Relaxed structures from a DFT study of these cases:
- a Si dangling bond (backed by two Si and one O) with added H near the interface of La-doped HfO2/SiO2 on Si(001)
- a Si dangling bond (backed by two Si and one O) near the interface of La-doped HfO2/SiO2 on Si(001)

They can include metastable forms and reference structures, such as a clean host or a free molecule. Learned potentials proposed many of the starting structures, and made any amorphous part.

A periodic cell (H5Hf29La4O128Si122, net moment 1 μB), relaxed in r2SCAN:
288
Lattice="10.8885 0 0 0 10.8885 0 -0.2157 0.2866 38.3443" pbc="T T T"
Si 7.338 1.507 0.131
Si 6.411 6.614 0.311
Si 3.547 9.49 0.28
Si 1.636 7.027 0.446
Si 9.24 3.979 0.451
Si 4.283 4.362 0.502
Si 9.934 10.05 0.489
Si 0.67 0.976 0.594
Si 5.522 2.638 1.477
Si 5.308 8.337 1.511
Si 10.87 8.226 1.641
Si 7.999 5.516 1.685
Si 2.483 0.05 1.759
Si 8.234 0.102 1.786
Si 10.745 2.797 1.81
Si 2.765 5.539 1.846
Si 4.028 1.425 2.909
Si 6.72 9.603 2.95
Si 6.716 4.067 3.026
Si 9.435 6.885 2.963
Si 1.31 4.156 3.071
Si 4.073 6.995 3.098
Si 9.43 1.495 3.234
Si 1.242 9.55 3.163
Si 5.341 0.064 4.328
Si 8.081 8.234 4.338
Si 2.701 2.773 4.361
Si 5.392 5.512 4.379
Si 10.799 5.543 4.37
Si 10.799 0.072 4.497
Si 8.039 2.829 4.516
Si 2.654 8.245 4.488
Si 4 4.174 5.74
Si 6.759 6.866 5.748
Si 1.331 1.446 5.777
Si 6.642 1.427 5.77
Si 9.45 4.217 5.78
Si 1.26 6.876 5.79
Si 4.017 9.632 5.787
Si 9.394 9.586 5.768
Si 5.326 2.812 7.133
Si 10.846 2.858 7.088
Si 2.638 5.507 7.12
Si 5.38 8.229 7.106
Si 10.794 8.262 7.142
Si 8.003 10.933 7.092
Si 2.658 0.078 7.171
Si 8.105 5.544 7.16
H 10.517 0.29 7.541
Si 9.564 1.316 8.349
Si 4.002 1.445 8.524
Si 6.752 4.124 8.485
Si 1.299 4.161 8.502
Si 4.034 6.846 8.472
Si 9.471 6.895 8.518
Si 1.307 9.577 8.533
Si 6.718 9.582 8.502
Si 8.089 2.721 9.837
Si 5.391 0.083 9.854
Si 2.622 2.782 9.874
Si -0.047 5.527 9.853
Si 5.39 5.49 9.852
Si 2.683 8.182 9.863
Si 8.098 8.245 9.862
Si -0.016 10.958 9.915
Si 9.478 4.103 11.127
Si 4.006 4.126 11.201
Si 6.749 6.864 11.214
Si 4.043 9.597 11.177
Si 9.448 9.631 11.205
Si 6.713 1.42 11.284
Si 1.294 1.452 11.301
Si 1.326 6.831 11.262
Si 8.106 5.41 12.487
Si -0.062 8.269 12.513
Si 5.27 2.774 12.643
Si 10.777 2.844 12.616
Si 2.679 5.411 12.634
Si 5.402 8.273 12.556
Si 2.721 10.94 12.569
Si 8.131 10.969 12.625
Si 9.494 6.802 13.759
Si 6.706 4.137 13.91
Si 4.061 6.867 13.871
Si 1.309 9.627 13.874
Si 9.435 1.499 14.015
Si 6.777 9.598 13.974
Si 3.918 1.405 14.111
Si 1.308 4.051 14.084
Si 0.32 0.453 15.114
Si 7.952 7.895 15.109
Si 2.494 8.04 15.133
Si 0.238 5.839 15.15
Si 5.643 5.774 15.211
Si 5.628 0.289 15.308
Si 7.78 2.611 15.339
Si 1.992 2.16 15.439
O 1.358 6.954 15.586
O 6.806 6.861 15.674
O 6.709 1.437 15.779
H 5.038 5.202 16.441
O 8.897 8.35 16.37
H -0.086 10.842 16.445
O 3.2 8.568 16.509
O 10.474 5.431 16.583
O 8.223 3.412 16.695
O 5.053 10.477 16.67
O 2.036 2.342 17.108
Si 3.801 9.768 17.396
O 2.635 10.813 17.705
Si 8.915 8.306 17.972
Si 8.144 3.956 18.217
Si 10.524 5.622 18.168
Si 1.916 1.238 18.33
O 7.244 5.299 18.37
O 7.431 7.967 18.505
O 9.435 9.737 18.462
O 0.366 0.818 18.636
O 9.888 7.098 18.581
O 9.628 4.397 18.724
O 1.118 5.588 18.805
O 4.326 9.156 18.801
O 7.518 2.789 19.117
O 5.194 6.691 19.099
Si 6.817 6.623 19.206
Si 10.31 10.674 19.461
O 2.592 1.669 19.729
Si 4.28 7.841 19.772
O 5.737 0.962 19.904
O 2.808 7.21 20.044
Si 2.057 5.766 20.113
O 3.218 4.646 20.159
Si 6.571 2.266 20.312
O 0.337 9.561 20.257
O 9.375 0.57 20.481
O 5.593 3.545 20.703
O 7.295 6.671 20.747
O 2.888 9.868 20.89
O 5.115 8.453 21.043
Hf 4.763 10.587 21.086
O 0.588 3.092 21.249
Si 4.275 4.278 21.334
O 1.061 5.654 21.416
La 9.936 7.402 21.485
Si 1.42 9.769 21.494
O 9.488 4.993 21.571
Hf 2.121 1.943 21.672
O 7.462 2.084 21.66
O 8.473 9.175 21.653
Si 0.041 4.402 21.974
O 4.931 5.551 22.088
O 1.085 0.294 22.241
Hf 8.371 0.27 22.16
O 3.937 0.937 22.339
Hf 6.794 8.285 22.331
O 3.455 3.407 22.414
O 1.089 8.531 22.431
O 6.319 10.395 22.393
La 7.34 4.58 22.513
O 7.835 6.795 23.155
O 9.64 0.545 23.591
O -0.005 4.136 23.557
O 2.652 6.799 23.685
O 10.223 7.412 23.764
O 5.298 8.122 23.836
O 1.959 1.981 23.934
Hf 4.495 6.359 23.924
O 5.794 2.58 24.078
Hf 4.003 1.774 24.211
O 7.578 9.112 24.342
Hf 1.162 7.853 24.44
O 6.212 5.165 24.478
Hf 0.489 0.798 24.572
O 1.363 9.898 24.946
Hf 8.649 7.472 24.978
O 4.171 10.817 25.008
Hf 5.871 9.731 25.253
O 0.806 6.024 25.444
Hf 10.718 4.286 25.523
O 9.001 5.477 25.575
O 10.383 2.158 25.745
Hf 5.989 3.68 25.792
O 4.183 5.844 25.861
O 4.204 2.685 26.176
O 2.256 7.92 26.3
O 9.855 8.461 26.252
O 7.703 2.988 26.416
O 4.814 8.674 26.567
Hf 2.778 9.867 26.559
O 6.667 10.906 26.637
O 1.886 0.872 26.697
O 1.534 3.981 26.807
Hf 2.322 5.924 26.787
O 7.429 7.393 26.82
Hf 9.161 1.982 27.441
O 6.315 5.041 27.366
Hf 5.396 6.863 27.352
O 9.882 4.094 27.534
Hf 8.302 5.449 27.54
O 9.681 10.909 27.732
Hf 3.174 1.986 27.812
O 4.06 10.897 27.94
Hf 9.006 8.789 27.999
O 3.795 5.956 28.294
O 1.078 6.131 28.402
O 1.72 9.562 28.408
Hf 6.143 0.352 28.52
O 9.236 6.808 28.692
O -0.147 2.139 28.808
Hf 0.67 4.057 28.808
O 7.609 1.78 28.942
O 5.034 2.132 29.042
O 7.408 9.61 29.019
O 2.513 3.389 29.154
Hf 0.348 11.056 29.153
O 5.774 7.234 29.292
O 8.036 4.641 29.427
O 10.346 9.161 29.488
O 2.262 0.924 29.569
Hf 1.146 7.732 29.698
O 3.209 8.019 29.812
Hf 3.244 10.039 29.965
Hf 6.697 3.295 30.127
O 5.25 10.224 30.14
Hf 4.127 6.176 30.241
O 5.103 4.437 30.521
Hf 6.461 8.637 30.626
O -0.058 4.645 30.654
O 2.169 5.8 30.837
Hf 9.08 5.898 30.808
O 8.1 7.624 30.893
O -0.173 7.15 31.024
La 3.583 2.351 31.142
O -0.091 0.531 31.161
O 1.494 9.254 31.187
O 6.106 2.011 31.646
O 1.181 2.909 31.738
O 5.107 7.446 31.741
O 7.852 4.277 31.84
Si 1.338 4.689 31.798
O 3.35 10.893 31.857
La 9.764 8.972 31.987
Si 0.052 1.794 32.171
O 9.442 2.347 32.286
O 7.24 9.602 32.45
O 2.945 4.314 32.536
O 9.252 6.547 32.926
Si 8.482 3.394 33.053
Hf 2.286 9.7 33.056
O 0.662 5.242 33.15
Si 6.028 1.972 33.271
Si 4.627 7.444 33.307
O 3.093 7.932 33.35
O 4.821 3.044 33.612
O 0.53 1.334 33.677
O 4.798 5.871 33.739
O 5.763 0.467 33.803
Si 3.976 4.46 33.774
O 7.384 2.559 33.9
Si 10.142 5.614 33.867
O 0.299 9.73 33.868
Si 6.472 9.869 33.863
O 9.326 4.23 34.127
O 5.495 8.574 34.093
O 3.061 10.665 34.615
Si 0.046 11.091 34.764
O 9.424 0.544 35.244
O 3.254 4.46 35.191
O 7.4 9.891 35.205
O 10.501 6.202 35.322
Si 2.619 0.413 36.004
O 2.747 2.031 36.013
O 0.998 11.01 36.073
Si 8.245 10.828 36.221
Si 2.493 3.59 36.305
O 0.944 4.075 36.312
Si 0.09 5.421 36.651
O 7.248 0.986 37.009
O 3.471 10.654 37.237
H 6.834 7.423 37.42
O 9.043 9.971 37.352
O 9.687 4.998 37.507
O 0.961 6.488 37.475
H 0.811 1.82 37.626
O 3.141 3.946 37.722
O 8.027 3.118 38.187
O 5.081 5.765 38.184
O 2.412 8.483 38.216

A periodic cell (H5Hf29La4O128Si122, net moment 1 μB), relaxed in r2SCAN:
288
Lattice="10.8885 0 0 0 10.8885 0 -0.2157 0.2866 38.3443" pbc="T T T"
Si 7.352 1.502 0.147
Si 6.424 6.604 0.322
Si 3.558 9.485 0.291
Si 9.252 3.975 0.465
Si 4.293 4.348 0.512
Si 1.645 7.019 0.458
Si 9.954 10.044 0.496
Si 0.691 0.968 0.606
Si 5.53 2.625 1.492
Si 5.322 8.331 1.517
Si 8.012 5.514 1.701
Si -0.006 8.22 1.657
Si 2.5 0.044 1.777
Si 8.26 0.097 1.799
Si 10.757 2.785 1.82
Si 2.774 5.526 1.854
Si 4.04 1.417 2.938
Si 6.722 4.061 3.031
Si 9.443 6.886 2.985
Si 6.736 9.602 2.952
Si 1.308 4.153 3.082
Si 4.082 6.986 3.099
Si 1.26 9.545 3.179
Si 9.443 1.497 3.254
Si 5.372 0.059 4.341
Si 2.707 2.786 4.379
Si 5.401 5.507 4.382
Si 10.801 5.533 4.384
Si 8.082 8.235 4.357
Si 10.8 0.058 4.513
Si 8.042 2.828 4.522
Si 2.67 8.231 4.492
Si 1.357 1.404 5.794
Si 6.68 1.41 5.79
Si 4.018 4.169 5.755
Si 9.442 4.21 5.788
Si 6.772 6.849 5.757
Si 1.275 6.858 5.789
Si 4.071 9.591 5.776
Si 9.414 9.572 5.791
Si 5.344 2.797 7.138
Si 10.808 2.801 7.144
Si 2.641 5.496 7.128
Si 5.401 8.207 7.112
Si 10.806 8.232 7.138
Si 8.06 10.937 7.132
Si 8.106 5.535 7.168
Si 2.715 10.918 7.152
H 1.018 1.441 7.525
Si 4.001 1.443 8.519
Si 9.413 1.425 8.486
Si 1.288 4.154 8.501
Si 6.722 4.153 8.496
Si 4.013 6.864 8.477
Si 9.462 6.894 8.521
Si 1.296 9.586 8.501
Si 6.725 9.581 8.5
Si 5.386 0.083 9.848
Si 10.826 0.102 9.834
Si 2.611 2.778 9.866
Si 8.042 2.759 9.86
Si 5.362 5.512 9.856
Si 10.828 5.524 9.851
Si 2.653 8.202 9.859
Si 8.089 8.245 9.865
Si 9.456 4.122 11.142
Si 3.992 4.126 11.199
Si 6.735 6.871 11.217
Si 4.027 9.604 11.171
Si 9.452 9.642 11.178
Si 1.266 1.443 11.265
Si 6.688 1.424 11.295
Si 1.311 6.834 11.257
Si 8.094 5.428 12.499
Si 5.386 8.279 12.55
Si 10.81 8.278 12.502
Si 5.252 2.778 12.648
Si 10.762 2.838 12.601
Si 2.666 5.414 12.629
Si 2.697 10.952 12.552
Si 8.127 10.972 12.61
Si 9.478 6.823 13.763
Si 6.691 4.146 13.914
Si 4.047 6.873 13.867
Si 1.295 9.633 13.866
Si 9.419 1.503 14.008
Si 6.763 9.609 13.961
Si 3.893 1.41 14.106
Si 1.287 4.053 14.072
Si 0.303 0.458 15.108
Si 0.222 5.845 15.142
Si 7.934 7.911 15.109
Si 2.478 8.047 15.125
Si 5.628 5.785 15.212
Si 5.611 0.294 15.297
Si 7.764 2.616 15.334
Si 1.973 2.165 15.435
O 1.345 6.957 15.576
O 6.792 6.873 15.672
O 6.688 1.445 15.771
H 5.022 5.218 16.443
O 8.874 8.37 16.372
H 10.787 10.846 16.439
O 3.178 8.575 16.505
O 10.465 5.434 16.578
O 8.214 3.409 16.694
O 5.044 10.472 16.657
O 2.02 2.348 17.104
Si 3.79 9.771 17.389
O 2.634 10.824 17.703
Si 8.902 8.313 17.973
Si 8.136 3.959 18.213
Si 10.515 5.627 18.162
Si 1.907 1.244 18.327
O 7.235 5.301 18.367
O 7.42 7.971 18.51
O 9.425 9.74 18.47
O 0.359 0.818 18.635
O 9.878 7.103 18.574
O 9.619 4.402 18.72
O 1.108 5.595 18.803
O 4.315 9.156 18.794
O 7.512 2.793 19.118
O 5.185 6.691 19.099
Si 6.808 6.623 19.206
Si 10.304 10.678 19.463
O 2.582 1.678 19.727
Si 4.272 7.844 19.768
O 5.727 0.967 19.903
O 2.799 7.216 20.042
Si 2.048 5.772 20.109
O 3.211 4.653 20.155
Si 6.562 2.271 20.31
O 0.329 9.566 20.263
O 9.37 0.576 20.483
O 5.586 3.552 20.701
O 7.285 6.668 20.748
O 2.88 9.877 20.891
O 5.107 8.458 21.039
Hf 4.756 10.591 21.086
O 0.582 3.094 21.253
Si 4.267 4.285 21.331
O 1.056 5.659 21.415
La 9.931 7.405 21.486
Si 1.413 9.775 21.498
O 9.483 4.996 21.575
Hf 2.117 1.947 21.671
O 7.451 2.087 21.659
O 8.465 9.178 21.651
Si 0.038 4.407 21.975
O 4.921 5.556 22.088
O 1.078 0.299 22.248
Hf 8.362 0.273 22.158
O 3.932 0.941 22.341
Hf 6.786 8.286 22.33
O 3.447 3.411 22.41
O 1.083 8.537 22.437
O 6.312 10.397 22.392
La 7.332 4.584 22.51
O 7.83 6.799 23.154
O 9.63 0.548 23.59
O -0.003 4.144 23.56
O 2.645 6.804 23.695
O 10.218 7.411 23.764
O 5.293 8.125 23.836
O 1.957 1.985 23.938
Hf 4.489 6.362 23.927
O 5.788 2.583 24.078
Hf 3.999 1.775 24.214
O 7.573 9.112 24.343
Hf 1.153 7.86 24.447
O 6.207 5.167 24.477
Hf 0.481 0.799 24.563
Hf 8.644 7.472 24.978
O 1.359 9.905 24.952
O 4.169 10.819 25.014
Hf 5.869 9.731 25.257
Hf 10.716 4.289 25.526
O 0.799 6.03 25.452
O 8.997 5.477 25.577
O 10.384 2.159 25.744
Hf 5.99 3.68 25.792
O 4.181 5.849 25.864
O 4.206 2.686 26.181
O 9.856 8.461 26.248
O 2.252 7.926 26.305
O 7.701 2.98 26.414
O 4.813 8.673 26.569
Hf 2.778 9.871 26.565
O 6.668 10.902 26.642
O 1.888 0.872 26.717
O 1.532 3.987 26.809
Hf 2.321 5.929 26.789
O 7.43 7.396 26.822
Hf 9.163 1.982 27.441
O 6.318 5.041 27.365
Hf 5.396 6.862 27.354
O 9.881 4.095 27.537
Hf 8.304 5.454 27.545
O 9.685 10.91 27.732
Hf 3.183 1.985 27.821
O 4.067 10.895 27.947
Hf 9.012 8.792 27.999
O 3.796 5.957 28.297
O 1.08 6.133 28.408
O 1.727 9.561 28.417
Hf 6.149 0.349 28.526
O 9.238 6.812 28.695
O -0.144 2.141 28.809
Hf 0.673 4.056 28.809
O 7.614 1.78 28.945
O 5.039 2.13 29.05
O 7.415 9.609 29.025
O 2.515 3.389 29.157
Hf 0.354 11.058 29.151
O 5.778 7.233 29.295
O 8.037 4.645 29.432
O 10.352 9.163 29.489
O 2.269 0.924 29.578
Hf 1.152 7.733 29.703
O 3.214 8.019 29.82
Hf 3.251 10.038 29.973
Hf 6.703 3.294 30.133
O 5.256 10.223 30.147
Hf 4.132 6.174 30.244
O 5.108 4.435 30.525
Hf 6.467 8.634 30.63
O -0.052 4.643 30.658
O 2.175 5.799 30.843
Hf 9.085 5.897 30.815
O 8.104 7.622 30.901
O -0.17 7.15 31.027
La 3.589 2.349 31.149
O -0.083 0.53 31.161
O 1.499 9.249 31.197
O 6.112 2.009 31.652
O 1.187 2.908 31.745
O 5.114 7.443 31.747
O 7.86 4.273 31.845
Si 1.344 4.687 31.802
O 3.355 10.89 31.866
La 9.77 8.973 31.989
Si 0.059 1.79 32.175
O 9.448 2.341 32.291
O 2.952 4.312 32.54
O 7.248 9.6 32.458
O 9.259 6.543 32.933
Si 8.489 3.39 33.058
Hf 2.293 9.695 33.063
O 0.669 5.24 33.156
Si 6.034 1.969 33.277
Si 4.635 7.441 33.313
O 3.102 7.928 33.358
O 4.827 3.041 33.618
O 0.536 1.329 33.68
O 4.806 5.868 33.746
O 5.77 0.465 33.811
Si 3.983 4.457 33.779
O 7.39 2.557 33.906
Si 10.149 5.61 33.873
O 0.304 9.726 33.875
Si 6.48 9.867 33.87
O 9.335 4.224 34.132
O 5.504 8.57 34.099
O 3.068 10.657 34.625
Si 0.053 11.088 34.77
O 3.258 4.457 35.195
O 7.405 9.89 35.216
O 9.431 0.541 35.252
O 10.507 6.195 35.331
Si 2.625 0.409 36.012
O 2.756 2.026 36.016
O 1.002 11.009 36.079
Si 8.255 10.823 36.231
Si 2.503 3.585 36.31
O 0.955 4.071 36.324
Si 0.099 5.416 36.66
O 7.263 0.982 37.025
O 3.473 10.65 37.248
H 6.845 7.407 37.428
O 9.057 9.967 37.361
O 9.698 4.992 37.52
O 0.967 6.487 37.483
H 0.841 1.817 37.642
O 3.157 3.937 37.725
O 8.03 3.121 38.204
O 5.093 5.753 38.202
O 2.42 8.479 38.233

A periodic cell (H5Hf29La4O128Si122, net moment 1 μB), relaxed in r2SCAN:
288
Lattice="10.8885 0 0 0 10.8885 0 -0.2157 0.2866 38.3443" pbc="T T T"
Si 7.34 1.501 0.146
Si 6.421 6.61 0.319
Si 3.548 9.482 0.289
Si 9.244 3.97 0.467
Si 4.289 4.356 0.509
Si 1.637 7.015 0.454
Si 9.937 10.038 0.496
Si 0.673 0.962 0.603
Si 5.52 2.629 1.489
Si 5.313 8.332 1.516
Si 8.007 5.516 1.698
Si 10.872 8.213 1.652
Si 2.485 0.041 1.772
Si 8.244 0.093 1.798
Si 10.746 2.777 1.825
Si 2.769 5.528 1.853
Si 4.025 1.42 2.927
Si 6.721 4.061 3.028
Si 9.442 6.877 2.987
Si 6.719 9.606 2.958
Si 1.31 4.146 3.075
Si 4.081 6.985 3.099
Si 1.25 9.529 3.172
Si 9.431 1.48 3.258
Si 5.349 0.067 4.339
Si 2.697 2.773 4.38
Si 5.396 5.503 4.38
Si 10.801 5.521 4.382
Si 8.07 8.223 4.351
Si 10.826 0.059 4.511
Si 8.038 2.827 4.52
Si 2.669 8.23 4.491
Si 4.009 4.169 5.749
Si 1.341 1.43 5.802
Si 6.642 1.439 5.78
Si 9.461 4.185 5.795
Si 1.293 6.835 5.777
Si 6.762 6.85 5.759
Si 4.036 9.619 5.784
Si 9.396 9.596 5.776
Si 8.039 0.089 7.111
Si 5.332 2.818 7.137
Si 10.827 2.804 7.124
Si 2.651 5.49 7.127
Si 5.39 8.227 7.112
Si 2.692 0.071 7.167
Si 8.117 5.529 7.163
Si 10.821 8.239 7.156
H 9.715 9.581 7.52
Si 9.444 1.424 8.464
Si 4.012 1.453 8.527
Si 1.298 4.145 8.497
Si 6.734 4.148 8.495
Si 4.025 6.859 8.474
Si 9.471 6.885 8.521
Si 1.326 9.587 8.518
Si 6.737 9.592 8.488
Si -0.052 0.095 9.833
Si 5.404 0.09 9.846
Si 8.07 2.756 9.849
Si -0.04 5.522 9.848
Si 2.625 2.785 9.874
Si 5.378 5.512 9.854
Si 2.681 8.198 9.865
Si 8.103 8.251 9.854
Si 9.469 4.127 11.137
Si 4.005 4.135 11.201
Si 6.747 6.88 11.212
Si 4.047 9.611 11.172
Si 9.461 9.644 11.175
Si 1.275 1.445 11.265
Si 6.709 1.43 11.289
Si 1.324 6.839 11.257
Si 8.106 5.434 12.492
Si -0.066 8.283 12.5
Si 5.268 2.782 12.644
Si 10.773 2.844 12.6
Si 2.679 5.42 12.63
Si 5.401 8.284 12.55
Si 2.71 10.956 12.55
Si 8.14 10.976 12.608
Si 9.491 6.826 13.759
Si 6.705 4.151 13.909
Si 4.06 6.879 13.867
Si 1.308 9.637 13.863
Si 9.432 1.507 14.007
Si 6.779 9.613 13.961
Si 3.908 1.414 14.103
Si 1.3 4.057 14.072
Si 0.318 0.461 15.105
Si 0.233 5.848 15.14
Si 7.948 7.913 15.107
Si 2.49 8.051 15.124
Si 5.641 5.788 15.209
Si 5.623 0.298 15.295
Si 7.776 2.62 15.332
Si 1.986 2.169 15.433
O 1.357 6.96 15.574
O 6.805 6.875 15.67
O 6.7 1.449 15.769
H 5.035 5.22 16.44
O 8.888 8.371 16.37
H -0.087 10.848 16.436
O 3.188 8.579 16.504
O 10.474 5.44 16.575
O 8.223 3.414 16.692
O 5.055 10.475 16.655
O 2.03 2.352 17.102
Si 3.801 9.776 17.387
O 2.645 10.83 17.701
Si 8.911 8.316 17.971
Si 8.144 3.963 18.211
Si 10.523 5.631 18.16
Si 1.916 1.248 18.325
O 7.243 5.305 18.365
O 7.429 7.975 18.507
O 9.432 9.744 18.466
O 0.369 0.821 18.633
O 9.886 7.107 18.575
O 9.627 4.406 18.718
O 1.116 5.598 18.8
O 4.324 9.161 18.794
O 7.519 2.797 19.115
O 5.193 6.696 19.096
Si 6.815 6.628 19.203
Si 10.312 10.681 19.46
O 2.59 1.681 19.726
Si 4.279 7.848 19.766
O 5.734 0.971 19.9
O 2.807 7.219 20.04
Si 2.055 5.775 20.108
O 3.217 4.656 20.153
Si 6.569 2.275 20.307
O 0.336 9.568 20.26
O 9.377 0.58 20.48
O 5.593 3.555 20.699
O 7.292 6.673 20.745
O 2.886 9.879 20.888
O 5.114 8.461 21.037
Hf 4.763 10.594 21.082
O 0.588 3.097 21.251
Si 4.273 4.287 21.329
O 1.061 5.662 21.412
La 9.936 7.408 21.483
Si 1.42 9.776 21.495
O 9.489 4.999 21.572
Hf 2.122 1.95 21.669
O 7.459 2.091 21.656
O 8.472 9.181 21.651
Si 0.043 4.41 21.973
O 4.927 5.559 22.085
O 1.085 0.301 22.244
Hf 8.369 0.277 22.155
O 3.937 0.943 22.339
Hf 6.792 8.291 22.329
O 3.454 3.413 22.407
O 1.09 8.539 22.433
O 6.319 10.401 22.388
La 7.338 4.587 22.508
O 7.834 6.801 23.153
O 9.637 0.551 23.588
O 0 4.146 23.557
O 2.649 6.804 23.691
O 10.222 7.416 23.762
O 5.296 8.128 23.834
O 1.961 1.987 23.935
Hf 4.494 6.364 23.924
O 5.793 2.581 24.077
Hf 4.003 1.776 24.212
O 7.576 9.115 24.342
Hf 1.159 7.86 24.443
O 6.21 5.168 24.475
Hf 0.487 0.802 24.564
O 1.362 9.906 24.949
Hf 8.648 7.475 24.976
O 4.172 10.82 25.011
Hf 5.872 9.732 25.256
O 0.802 6.032 25.449
Hf 10.719 4.291 25.523
O 9 5.479 25.575
O 10.386 2.161 25.743
Hf 5.992 3.682 25.79
O 4.183 5.851 25.861
O 4.208 2.688 26.178
O 9.857 8.464 26.249
O 2.254 7.927 26.302
O 7.704 2.984 26.413
O 4.814 8.675 26.568
Hf 2.78 9.872 26.562
O 6.67 10.904 26.641
O 1.89 0.875 26.709
O 1.534 3.988 26.807
Hf 2.323 5.93 26.787
O 7.431 7.398 26.82
Hf 9.164 1.984 27.44
O 6.319 5.043 27.363
Hf 5.397 6.864 27.353
O 9.883 4.097 27.535
Hf 8.305 5.454 27.542
O 9.684 10.912 27.731
Hf 3.182 1.987 27.817
O 4.066 10.897 27.944
Hf 9.011 8.793 27.998
O 3.797 5.958 28.295
O 1.081 6.134 28.405
O 1.725 9.564 28.413
Hf 6.148 0.352 28.524
O 9.238 6.813 28.693
O -0.144 2.142 28.808
Hf 0.673 4.059 28.808
O 7.613 1.782 28.943
O 5.039 2.132 29.046
O 7.413 9.61 29.024
O 2.515 3.39 29.155
Hf 0.353 11.059 29.151
O 5.777 7.234 29.293
O 8.037 4.646 29.429
O 10.351 9.164 29.488
O 2.268 0.926 29.574
Hf 1.15 7.735 29.7
O 3.212 8.02 29.815
Hf 3.249 10.04 29.97
Hf 6.701 3.296 30.13
O 5.255 10.224 30.145
Hf 4.13 6.176 30.242
O 5.106 4.437 30.523
Hf 6.465 8.636 30.628
O -0.054 4.645 30.657
O 2.173 5.8 30.841
Hf 9.083 5.898 30.812
O 8.103 7.623 30.899
O -0.171 7.151 31.025
La 3.587 2.351 31.145
O -0.084 0.531 31.162
O 1.498 9.251 31.193
O 6.11 2.011 31.648
O 1.184 2.909 31.744
O 5.111 7.444 31.744
O 7.856 4.275 31.841
Si 1.342 4.689 31.801
O 3.353 10.892 31.863
La 9.768 8.974 31.987
Si 0.055 1.792 32.173
O 9.444 2.342 32.285
O 2.949 4.313 32.538
O 7.245 9.601 32.455
O 9.257 6.544 32.931
Si 8.486 3.39 33.054
Hf 2.29 9.697 33.06
O 0.667 5.243 33.155
Si 6.031 1.97 33.273
Si 4.631 7.442 33.31
O 3.097 7.93 33.355
O 4.825 3.042 33.615
O 0.529 1.333 33.681
O 4.802 5.87 33.744
O 5.767 0.466 33.807
Si 3.981 4.458 33.777
O 7.387 2.557 33.902
Si 10.146 5.61 33.871
O 0.302 9.729 33.872
Si 6.476 9.868 33.867
O 9.333 4.223 34.127
O 5.5 8.572 34.096
O 3.065 10.661 34.622
Si 0.048 11.089 34.769
O 3.257 4.456 35.193
O 7.4 9.891 35.212
O 9.427 0.54 35.255
O 10.5 6.192 35.331
Si 2.622 0.409 36.011
O 2.756 2.026 36.023
O 1 11.01 36.077
Si 8.248 10.823 36.23
Si 2.499 3.586 36.309
O 0.95 4.066 36.316
Si 0.094 5.41 36.658
O 7.255 0.982 37.023
O 3.469 10.646 37.246
H 6.841 7.414 37.424
O 9.044 9.962 37.361
O 9.697 4.982 37.522
O 0.965 6.479 37.48
H 0.817 1.812 37.638
O 3.148 3.947 37.724
O 8.019 3.12 38.205
O 5.09 5.759 38.198
O 2.41 8.477 38.229
